Relaxed crystal structures

Bi2Sb2S3 (R-3m), relaxed in HSE06+D3:
{"group": "R-3m", "cell": {"a": 4.061, "c": 38.027}, "sites": [["Bi", "6c", 0, 0, 0.2867], ["Sb", "6c", 0, 0, 0.1459], ["S", "3a", 0, 0, 0], ["S", "6c", 0, 0, 0.4163]]}

Pb2Sb2S5 (Pnma), relaxed in HSE06+D3:
{"group": "Pnma", "cell": {"a": 19.367, "b": 3.929, "c": 11.199}, "sites": [["Pb", "4c", 0.0979, 0.25, -0.0035], ["Pb", "4c", 0.2095, 0.25, 0.3282], ["Sb", "4c", 0.3715, 0.25, 0.1172], ["Sb", "4c", 0.475, 0.25, 0.7965], ["S", "4c", 0.0759, 0.25, 0.4314], ["S", "4c", 0.1685, 0.25, 0.7453], ["S", "4c", 0.2653, 0.25, 0.0072], ["S", "4c", 0.3688, 0.25, 0.6831], ["S", "4c", 0.4793, 0.25, 0.3626]]}

LaSbS3 (P21/c), relaxed in HSE06+D3:
{"group": "P2_1/c", "cell": {"a": 7.066, "b": 7.443, "c": 9.842, "beta": 112.49}, "sites": [["La", "4e", 0.045, 0.2463, 0.1667], ["Sb", "4e", 0.4247, 0.6482, 0.6922], ["S", "4e", 0.1598, 0.6206, 0.1365], ["S", "4e", 0.2438, 0.0563, 0.9913], ["S", "4e", 0.2927, 0.5181, 0.8602]]}
